Relaxed crystal structures

BaMgCdTe3 (Cmcm), relaxed in r2SCAN:
{"group": "Cmcm", "cell": {"a": 4.524, "b": 15.148, "c": 11.517}, "sites": [["Ba", "4c", 0, 0.7612, 0.25], ["Mg", "4a", 0, 0, 0], ["Cd", "4c", 0, 0.4725, 0.25], ["Te", "8f", 0, 0.368, 0.0507], ["Te", "4c", 0, 0.083, 0.25]]}

Li2Mg11Cd4Ge2Te18 (C222), relaxed in r2SCAN:
{"group": "C222", "cell": {"a": 19.565, "b": 19.587, "c": 6.508}, "sites": [["Li", "2a", 0, 0, 0], ["Li", "2d", 0, 0, 0.5], ["Mg", "2b", 0, 0.5, 0], ["Mg", "4f", 0.3347, 0, 0.5], ["Mg", "8l", 0.1674, 0.3343, 0.9934], ["Mg", "8l", 0.1683, 0.1668, 0.4867], ["Cd", "4e", 0.1709, 0, 0], ["Cd", "4h", 0, 0.3365, 0.5], ["Ge", "4g", 0, 0.1719, 0], ["Te", "4k", 0.25, 0.25, 0.2371], ["Te", "8l", 0.0825, 0.0816, 0.2512], ["Te", "8l", 0.0848, 0.418, 0.2423], ["Te", "8l", 0.089, 0.2525, 0.7333], ["Te", "8l", 0.2492, 0.4157, 0.739]]}

Mg13Cd4In2Te18 (Pmm2), relaxed in r2SCAN:
{"group": "Pmm2", "cell": {"a": 13.833, "b": 13.87, "c": 6.594}, "sites": [["Mg", "1a", 0, 0, 0], ["Mg", "2e", 0.3324, 0, 0.0058], ["Mg", "2f", 0.1636, 0.5, 0.5183], ["Mg", "2g", 0, 0.3319, 0.0062], ["Mg", "2h", 0.5, 0.1616, 0.504], ["Mg", "4i", 0.1625, 0.1632, 0.5005], ["Cd", "4i", 0.3241, 0.3232, 0.9902], ["In", "2f", 0.37, 0.5, 0.3079], ["Te", "1b", 0, 0.5, 0.7661], ["Te", "1c", 0.5, 0, 0.2475], ["Te", "2e", 0.1649, 0, 0.2483], ["Te", "2f", 0.3296, 0.5, 0.7694], ["Te", "2g", 0, 0.1662, 0.7566], ["Te", "2h", 0.5, 0.3149, 0.2323], ["Te", "4i", 0.1613, 0.3311, 0.2646], ["Te", "4i", 0.3303, 0.1585, 0.7398]]}

Tl2Mg13Cd4Te18 (Pmm2), relaxed in r2SCAN:
{"group": "Pmm2", "cell": {"a": 13.833, "b": 13.919, "c": 6.606}, "sites": [["Mg", "1a", 0, 0, 0], ["Mg", "2e", 0.3321, 0, 0.0083], ["Mg", "2f", 0.1613, 0.5, 0.5283], ["Mg", "2g", 0, 0.3316, 0.0145], ["Mg", "2h", 0.5, 0.1605, 0.5045], ["Mg", "4i", 0.162, 0.1634, 0.502], ["Cd", "4i", 0.3241, 0.3206, 0.9896], ["Tl", "2f", 0.3726, 0.5, 0.311], ["Te", "1b", 0, 0.5, 0.7772], ["Te", "1c", 0.5, 0, 0.2488], ["Te", "2e", 0.1642, 0, 0.2504], ["Te", "2f", 0.3253, 0.5, 0.7802], ["Te", "2g", 0, 0.1672, 0.7605], ["Te", "2h", 0.5, 0.3078, 0.2243], ["Te", "4i", 0.1627, 0.3323, 0.2702], ["Te", "4i", 0.3297, 0.157, 0.7396]]}

Tl2Mg11Cd4Te16 (Cm), relaxed in r2SCAN:
{"group": "Cm", "cell": {"a": 15.15, "b": 18.585, "c": 11.114, "beta": 133.42}, "sites": [["Tl", "4b", 0.145, 0.0965, 0.144], ["Cd", "4b", 1.0137, 0.2521, 1.0035], ["Cd", "4b", 0.2833, 0.1266, 0.5342], ["Mg", "2a", 0.5367, 0, 0.0305], ["Mg", "4b", 0.2765, 0.3714, 0.5164], ["Mg", "2a", 0.4557, 0, 0.3533], ["Mg", "4b", 0.4418, 0.249, 0.3498], ["Mg", "2a", 0.9379, 0, 0.3567], ["Mg", "4b", 0.6923, 0.1249, 0.8518], ["Mg", "4b", 0.6917, 0.3711, 0.8416], ["Te", "2a", 0.2407, 0, 1.0105], ["Te", "4b", 0.2134, 0.2499, 0.016], ["Te", "2a", 0.7164, 0, 0.0193], ["Te", "4b", 0.466, 0.1234, 0.5172], ["Te", "4b", 0.4623, 0.3721, 0.5159], ["Te", "2a", 0.1349, 0, 0.384], ["Te", "4b", 0.127, 0.2494, 0.3466], ["Te", "2a", 0.6437, 0, 0.3597], ["Te", "4b", 0.8646, 0.129, 0.8315], ["Te", "4b", 0.8856, 0.3798, 0.8604]]}

Tl2Mg4Cd2Te7 (I-4m2), relaxed in r2SCAN:
{"group": "I-4m2", "cell": {"a": 4.589, "c": 48.966}, "sites": [["Te", "2a", 0, 0, 0], ["Mg", "4f", 0, 0.5, 0.0328], ["Te", "4e", 0, 0, 0.5657], ["Mg", "4f", 0, 0.5, 0.5985], ["Te", "4e", 0, 0, 0.1311], ["Cd", "4f", 0, 0.5, 0.1653], ["Te", "4e", 0, 0, 0.7009], ["Tl", "4e", 0, 0, 0.2247]]}

TlMg5Cd2InTe8 (P21/m), relaxed in r2SCAN:
{"group": "P2_1/m", "cell": {"a": 7.883, "b": 4.556, "c": 32.717, "beta": 89.99}, "sites": [["In", "2e", 0.2514, 0.25, 0.039], ["Cd", "2e", 0.7496, 0.75, 0.0456], ["Te", "2e", 0.5798, 0.25, 0.0802], ["Te", "2e", 0.0872, 0.75, 0.0803], ["Mg", "2e", 0.5825, 0.25, 0.1658], ["Mg", "2e", 0.0834, 0.75, 0.1663], ["Te", "2e", 0.2496, 0.25, 0.1943], ["Te", "2e", 0.7494, 0.75, 0.1945], ["Cd", "2e", 0.2502, 0.25, 0.2812], ["Mg", "2e", 0.7484, 0.75, 0.28], ["Te", "2e", 0.5881, 0.25, 0.3104], ["Te", "2e", 0.0777, 0.75, 0.3111], ["Mg", "2e", 0.5837, 0.25, 0.3958], ["Mg", "2e", 0.0828, 0.75, 0.3964], ["Te", "2e", 0.9163, 0.25, 0.4281], ["Te", "2e", 0.417, 0.75, 0.4273], ["Tl", "2e", 0.2512, 0.25, 0.4999]]}

TlMg5Cd2InSe8 (P2/m), relaxed in r2SCAN:
{"group": "P2/m", "cell": {"a": 7.291, "b": 4.206, "c": 30.803, "beta": 90.11}, "sites": [["In", "2m", 0.0086, 0, 0.0464], ["Cd", "2n", 0.4885, 0.5, 0.0428], ["Se", "2m", 0.3287, 0, 0.0855], ["Se", "2n", 0.8368, 0.5, 0.0829], ["Mg", "2m", 0.3292, 0, 0.1686], ["Mg", "2n", 0.8325, 0.5, 0.1676], ["Se", "2m", -0.0039, 0, 0.1948], ["Se", "2n", 0.4996, 0.5, 0.1956], ["Cd", "2m", -0.0015, 0, 0.2808], ["Mg", "2n", 0.4975, 0.5, 0.2792], ["Se", "2m", 0.3405, 0, 0.3092], ["Se", "2n", 0.8222, 0.5, 0.311], ["Mg", "2m", 0.3335, 0, 0.3928], ["Mg", "2n", 0.8319, 0.5, 0.3941], ["Se", "2m", 0.6656, 0, 0.4245], ["Se", "2n", 0.1667, 0.5, 0.4234], ["Tl", "1c", 0, 0, 0.5], ["Tl", "1h", 0.5, 0.5, 0.5]]}

TlMg5Cd2AlSe8 (P21/m), relaxed in r2SCAN:
{"group": "P2_1/m", "cell": {"a": 7.247, "b": 4.151, "c": 30.686, "beta": 90.17}, "sites": [["Al", "2e", 0.2592, 0.25, 0.0495], ["Cd", "2e", 0.7381, 0.75, 0.0354], ["Se", "2e", 0.5696, 0.25, 0.0803], ["Se", "2e", 0.0951, 0.75, 0.0788], ["Mg", "2e", 0.5822, 0.25, 0.164], ["Mg", "2e", 0.0836, 0.75, 0.1637], ["Se", "2e", 0.2501, 0.25, 0.1917], ["Se", "2e", 0.752, 0.75, 0.1924], ["Cd", "2e", 0.2511, 0.25, 0.278], ["Mg", "2e", 0.7498, 0.75, 0.2763], ["Se", "2e", 0.5926, 0.25, 0.3072], ["Se", "2e", 0.0731, 0.75, 0.3092], ["Mg", "2e", 0.5853, 0.25, 0.3911], ["Mg", "2e", 0.0826, 0.75, 0.3927], ["Se", "2e", 0.9157, 0.25, 0.4243], ["Se", "2e", 0.4175, 0.75, 0.4221], ["Tl", "2e", 0.2535, 0.25, 0.4999]]}

Tl2Mg10Cd4InAlSe16 (Pm), relaxed in r2SCAN:
{"group": "Pm", "cell": {"a": 7.262, "b": 4.182, "c": 30.718, "beta": 90.07}, "sites": [["Al", "1a", 0.2601, 0, 0.048], ["Cd", "1b", 0.7457, 0.5, 0.0435], ["Se", "1a", 0.5668, 0, 0.0825], ["Se", "1b", 0.1018, 0.5, 0.0803], ["Mg", "1a", 0.5806, 0, 0.1664], ["Mg", "1b", 0.0847, 0.5, 0.1652], ["Se", "1a", 0.248, 0, 0.1931], ["Se", "1b", 0.7515, 0.5, 0.1932], ["Cd", "1a", 0.25, 0, 0.2796], ["Mg", "1b", 0.7491, 0.5, 0.2774], ["Se", "1a", 0.5925, 0, 0.3076], ["Se", "1b", 0.0725, 0.5, 0.3099], ["Mg", "1a", 0.5851, 0, 0.3917], ["Mg", "1b", 0.0822, 0.5, 0.3935], ["Se", "1a", 0.9159, 0, 0.4243], ["Se", "1b", 0.4177, 0.5, 0.422], ["Tl", "1a", 0.2533, 0, 0.5001], ["Tl", "1b", 0.7471, 0.5, 0.5003], ["In", "1b", 0.747, 0.5, 0.9549], ["Cd", "1a", 0.2578, 0, 0.9626], ["Se", "1b", 0.4145, 0.5, 0.9185], ["Se", "1a", 0.9236, 0, 0.9178], ["Mg", "1b", 0.4155, 0.5, 0.835], ["Mg", "1a", 0.9197, 0, 0.8338], ["Se", "1b", 0.7495, 0.5, 0.8075], ["Se", "1a", 0.2515, 0, 0.8053], ["Cd", "1b", 0.7493, 0.5, 0.7215], ["Mg", "1a", 0.2518, 0, 0.7219], ["Se", "1b", 0.4087, 0.5, 0.6914], ["Se", "1a", 0.9262, 0, 0.6901], ["Mg", "1b", 0.4158, 0.5, 0.6079], ["Mg", "1a", 0.9178, 0, 0.6068], ["Se", "1b", 0.0842, 0.5, 0.5752], ["Se", "1a", 0.5831, 0, 0.577]]}

Tl2Mg12Cd4InAlSe18 (Pm), relaxed in SCAN:
{"group": "Pm", "cell": {"a": 7.245, "b": 4.174, "c": 33.977, "beta": 90.1}, "sites": [["Al", "1a", 0.258, 0, 0.0431], ["Cd", "1b", 0.7441, 0.5, 0.0387], ["Se", "1a", 0.5659, 0, 0.0738], ["Se", "1b", 0.1, 0.5, 0.0722], ["Mg", "1a", 0.5789, 0, 0.1495], ["Mg", "1b", 0.0819, 0.5, 0.1486], ["Se", "1a", 0.2461, 0, 0.1733], ["Se", "1b", 0.749, 0.5, 0.1739], ["Cd", "1a", 0.2475, 0, 0.2511], ["Mg", "1b", 0.7463, 0.5, 0.2498], ["Se", "1a", 0.5891, 0, 0.2768], ["Se", "1b", 0.071, 0.5, 0.2784], ["Mg", "1a", 0.5832, 0, 0.3528], ["Mg", "1b", 0.0812, 0.5, 0.3539], ["Se", "1a", 0.2506, 0, 0.3778], ["Se", "1b", 0.748, 0.5, 0.3783], ["Mg", "1a", 0.2505, 0, 0.4534], ["Mg", "1b", 0.7494, 0.5, 0.4538], ["Se", "1a", 0.583, 0, 0.4814], ["Se", "1b", 0.0835, 0.5, 0.4809], ["Tl", "1a", 0.9176, 0, 0.5504], ["Tl", "1b", 0.4168, 0.5, 0.5503], ["In", "1b", 0.7565, 0.5, 0.9595], ["Cd", "1a", 0.2454, 0, 0.9666], ["Se", "1b", 0.0891, 0.5, 0.927], ["Se", "1a", 0.5789, 0, 0.9261], ["Mg", "1b", 0.0871, 0.5, 0.8516], ["Mg", "1a", 0.5819, 0, 0.8504], ["Se", "1b", 0.7525, 0.5, 0.8271], ["Se", "1a", 0.2499, 0, 0.8247], ["Cd", "1b", 0.7524, 0.5, 0.7497], ["Mg", "1a", 0.2492, 0, 0.7493], ["Se", "1b", 0.0914, 0.5, 0.7221], ["Se", "1a", 0.5757, 0, 0.7215], ["Mg", "1b", 0.0842, 0.5, 0.6468], ["Mg", "1a", 0.5834, 0, 0.6465], ["Se", "1b", 0.751, 0.5, 0.6187], ["Se", "1a", 0.2499, 0, 0.6183]]}

Tl2Mg12Cd4InAlSe18 (Pm), relaxed in r2SCAN:
{"group": "Pm", "cell": {"a": 7.271, "b": 4.188, "c": 34.101, "beta": 90.1}, "sites": [["Al", "1a", 0.2574, 0, 0.0433], ["Cd", "1b", 0.7424, 0.5, 0.039], ["Se", "1a", 0.5644, 0, 0.0741], ["Se", "1b", 0.0995, 0.5, 0.0722], ["Mg", "1a", 0.5788, 0, 0.1497], ["Mg", "1b", 0.082, 0.5, 0.1487], ["Se", "1a", 0.246, 0, 0.1734], ["Se", "1b", 0.7492, 0.5, 0.174], ["Cd", "1a", 0.248, 0, 0.2512], ["Mg", "1b", 0.747, 0.5, 0.2499], ["Se", "1a", 0.5896, 0, 0.2769], ["Se", "1b", 0.0715, 0.5, 0.2785], ["Mg", "1a", 0.5834, 0, 0.3528], ["Mg", "1b", 0.0812, 0.5, 0.3539], ["Se", "1a", 0.2508, 0, 0.3778], ["Se", "1b", 0.7481, 0.5, 0.3783], ["Mg", "1a", 0.2502, 0, 0.4533], ["Mg", "1b", 0.7492, 0.5, 0.4537], ["Se", "1a", 0.5827, 0, 0.4813], ["Se", "1b", 0.0832, 0.5, 0.4808], ["Tl", "1a", 0.917, 0, 0.5505], ["Tl", "1b", 0.4162, 0.5, 0.5503], ["In", "1b", 0.7573, 0.5, 0.9592], ["Cd", "1a", 0.246, 0, 0.9664], ["Se", "1b", 0.0891, 0.5, 0.9269], ["Se", "1a", 0.58, 0, 0.926], ["Mg", "1b", 0.0872, 0.5, 0.8515], ["Mg", "1a", 0.5823, 0, 0.8503], ["Se", "1b", 0.7527, 0.5, 0.8271], ["Se", "1a", 0.2503, 0, 0.8247], ["Cd", "1b", 0.7519, 0.5, 0.7496], ["Mg", "1a", 0.249, 0, 0.7494], ["Se", "1b", 0.0911, 0.5, 0.7222], ["Se", "1a", 0.5752, 0, 0.7216], ["Mg", "1b", 0.084, 0.5, 0.647], ["Mg", "1a", 0.583, 0, 0.6466], ["Se", "1b", 0.7509, 0.5, 0.6189], ["Se", "1a", 0.2496, 0, 0.6185]]}

Tl2Mg12Cd4InAlSe18 (P1), relaxed in r2SCAN:
{"group": "P1", "cell": {"a": 7.264, "b": 8.386, "c": 34.099, "alpha": 90.01, "beta": 90, "gamma": 90}, "sites": [["Al", "1a", 0.2528, -0.0023, 0.0456], ["In", "1a", 0.2621, 0.5042, 0.0379], ["Cd", "1a", 0.7429, 0.2451, 0.0426], ["Cd", "1a", 0.748, 0.7531, 0.031], ["Se", "1a", 0.5641, -0.0078, 0.0732], ["Se", "1a", 0.5911, 0.5069, 0.0738], ["Se", "1a", 0.0949, 0.2375, 0.0732], ["Se", "1a", 0.0869, 0.7638, 0.0728], ["Mg", "1a", 0.5816, -0.0017, 0.1489], ["Mg", "1a", 0.5845, 0.5008, 0.149], ["Mg", "1a", 0.083, 0.2474, 0.1493], ["Mg", "1a", 0.0814, 0.7523, 0.1488], ["Se", "1a", 0.2499, -0.0007, 0.174], ["Se", "1a", 0.2484, 0.5004, 0.1721], ["Se", "1a", 0.7491, 0.2488, 0.1741], ["Se", "1a", 0.75, 0.7504, 0.1749], ["Cd", "1a", 0.2501, -0.0004, 0.2515], ["Cd", "1a", 0.2498, 0.5001, 0.2498], ["Mg", "1a", 0.7479, 0.2495, 0.2499], ["Mg", "1a", 0.7482, 0.75, 0.2504], ["Se", "1a", 0.5916, 0.0001, 0.2775], ["Se", "1a", 0.59, 0.4994, 0.2769], ["Se", "1a", 0.0735, 0.251, 0.2781], ["Se", "1a", 0.074, 0.7487, 0.2785], ["Mg", "1a", 0.5841, 0, 0.3531], ["Mg", "1a", 0.5835, 0.4997, 0.3526], ["Mg", "1a", 0.0819, 0.2503, 0.3535], ["Mg", "1a", 0.0821, 0.7495, 0.3538], ["Se", "1a", 0.2502, 0.0001, 0.3779], ["Se", "1a", 0.2509, 0.4997, 0.378], ["Se", "1a", 0.7487, 0.2503, 0.3785], ["Se", "1a", 0.7484, 0.7495, 0.3784], ["Mg", "1a", 0.2497, 0.0001, 0.4532], ["Mg", "1a", 0.25, 0.4999, 0.4533], ["Mg", "1a", 0.7492, 0.2502, 0.4537], ["Mg", "1a", 0.7492, 0.7498, 0.4536], ["Se", "1a", 0.5825, -0.0001, 0.4814], ["Se", "1a", 0.5825, 0.5, 0.4816], ["Se", "1a", 0.0831, 0.2499, 0.4812], ["Se", "1a", 0.0832, 0.75, 0.4811], ["Tl", "1a", 0.9165, -0.0001, 0.5503], ["Tl", "1a", 0.9165, 0.5001, 0.5503], ["Tl", "1a", 0.4157, 0.2499, 0.55], ["Tl", "1a", 0.416, 0.7502, 0.55], ["In", "1a", 0.7621, 0.2458, 0.9619], ["Al", "1a", 0.7529, 0.7524, 0.9542], ["Cd", "1a", 0.2477, -0.003, 0.9688], ["Cd", "1a", 0.2428, 0.5049, 0.9572], ["Se", "1a", 0.0911, 0.2432, 0.926], ["Se", "1a", 0.0641, 0.7577, 0.9265], ["Se", "1a", 0.5949, 0.5125, 0.9266], ["Se", "1a", 0.5869, 0.9862, 0.927], ["Mg", "1a", 0.0845, 0.2492, 0.8508], ["Mg", "1a", 0.0816, 0.7517, 0.8508], ["Mg", "1a", 0.5813, -0.0023, 0.851], ["Mg", "1a", 0.5829, 0.5027, 0.8505], ["Se", "1a", 0.7483, 0.2496, 0.8277], ["Se", "1a", 0.7498, 0.7507, 0.8257], ["Se", "1a", 0.2499, -0.0004, 0.8248], ["Se", "1a", 0.2491, 0.5012, 0.8256], ["Cd", "1a", 0.7499, 0.25, 0.75], ["Cd", "1a", 0.75, 0.7504, 0.7483], ["Mg", "1a", 0.2481, 0, 0.7493], ["Mg", "1a", 0.2478, 0.5004, 0.7499], ["Se", "1a", 0.0899, 0.2506, 0.7229], ["Se", "1a", 0.0916, 0.7498, 0.7223], ["Se", "1a", 0.5739, 0.0014, 0.7214], ["Se", "1a", 0.5734, 0.4989, 0.7216], ["Mg", "1a", 0.0834, 0.2503, 0.6473], ["Mg", "1a", 0.084, 0.7499, 0.6469], ["Mg", "1a", 0.5822, 0.0005, 0.6463], ["Mg", "1a", 0.582, 0.4996, 0.6465], ["Se", "1a", 0.7508, 0.2503, 0.619], ["Se", "1a", 0.7502, 0.7499, 0.6192], ["Se", "1a", 0.2484, 0.0005, 0.6187], ["Se", "1a", 0.2488, 0.4997, 0.6186]]}
